Relaxed structures: TaCo2Ni

Films of TaCo2Ni with (0001) faces were cut to different thicknesses. Each has the bulk's composition, and bare surfaces. Indices refer to the conventional cell of the ordered crystal (R-3m). The in-plane lattice was held at the bulk's, and all atoms relaxed.

TaCo2Ni (R-3m), relaxed in PBEsol:
{"group": "R-3m", "cell": {"a": 5.112, "c": 18.523}, "sites": [["Co", "18h", 0.0184, 0.5092, 0.2235], ["Ni", "9e", 0, 0.5, 0], ["Ta", "3a", 0, 0, 0], ["Ta", "6c", 0, 0, 0.216]]}

The (0001) surface of TaCo2Ni (R-3m), 6.2 Å film, spin-polarized, relaxed in PBEsol:
12
Lattice="5.1122 0 0 -2.5561 4.4273 0 0 0 17.3456" pbc="T T F"
Ta 0 0 6.599
Co -1.277 2.214 6.642
Co 1.277 2.214 6.642
Co 0 4.427 6.642
Ni 1.278 0.738 8.673
Ni 3.834 0.738 8.673
Ta 0 2.952 8.673
Ni 2.556 2.952 8.673
Co 0 1.476 10.703
Ta 2.556 1.476 10.746
Co -1.277 3.689 10.703
Co 1.277 3.689 10.703

The (0001) surface of TaCo2Ni (R-3m), 12.3 Å film, spin-polarized, relaxed in PBEsol:
24
Lattice="5.1122 0 0 -2.5561 4.4273 0 0 0 23.5198" pbc="T T F"
Ta 0 0 6.618
Co -1.276 2.215 6.631
Co 1.276 2.215 6.631
Co 0 4.425 6.631
Ni 1.281 0.74 8.652
Ni 3.831 0.74 8.652
Ni 2.556 2.948 8.652
Ta 0 2.952 8.667
Co 0 1.397 10.705
Co -1.346 3.729 10.705
Co 1.346 3.729 10.705
Ta 2.556 1.476 10.864
Ta 0 2.952 12.656
Co 1.21 0.699 12.815
Co 3.902 0.699 12.815
Co 2.556 3.03 12.815
Ni 0 1.48 14.867
Ta 2.556 1.476 14.852
Ni -1.275 3.688 14.867
Ni 1.275 3.688 14.867
Ta 0 0 16.901
Co 2.556 0.003 16.889
Co 1.28 2.212 16.889
Co 3.832 2.212 16.889

The (0001) surface of TaCo2Ni (R-3m), 18.5 Å film, spin-polarized, relaxed in PBEsol:
36
Lattice="5.1122 0 0 -2.5561 4.4273 0 0 0 29.694" pbc="T T F"
Ta 0 0 6.611
Co -1.275 2.215 6.627
Co 1.275 2.215 6.627
Co 0 4.424 6.627
Ni 1.28 0.739 8.646
Ni 3.832 0.739 8.646
Ni 2.556 2.949 8.646
Ta 0 2.952 8.671
Co 0 1.397 10.7
Co -1.346 3.729 10.7
Co 1.346 3.729 10.7
Ta 2.556 1.476 10.857
Ta 0 2.952 12.671
Co 1.21 0.699 12.807
Co 3.902 0.699 12.807
Co 2.556 3.03 12.807
Ni 0 1.476 14.847
Ta 2.556 1.476 14.847
Ni -1.278 3.689 14.847
Ni 1.278 3.689 14.847
Co -1.21 2.253 16.887
Co 1.21 2.253 16.887
Co 0 4.349 16.887
Ta 0 0 17.023
Ta 2.556 1.476 18.837
Co 0 1.554 18.994
Co -1.21 3.65 18.994
Co 1.21 3.65 18.994
Ta 0 0 21.023
Ni 2.556 0.003 21.048
Ni 1.28 2.212 21.048
Ni 3.832 2.212 21.048
Co 1.275 0.736 23.067
Co 3.837 0.736 23.067
Ta 0 2.952 23.083
Co 2.556 2.955 23.067
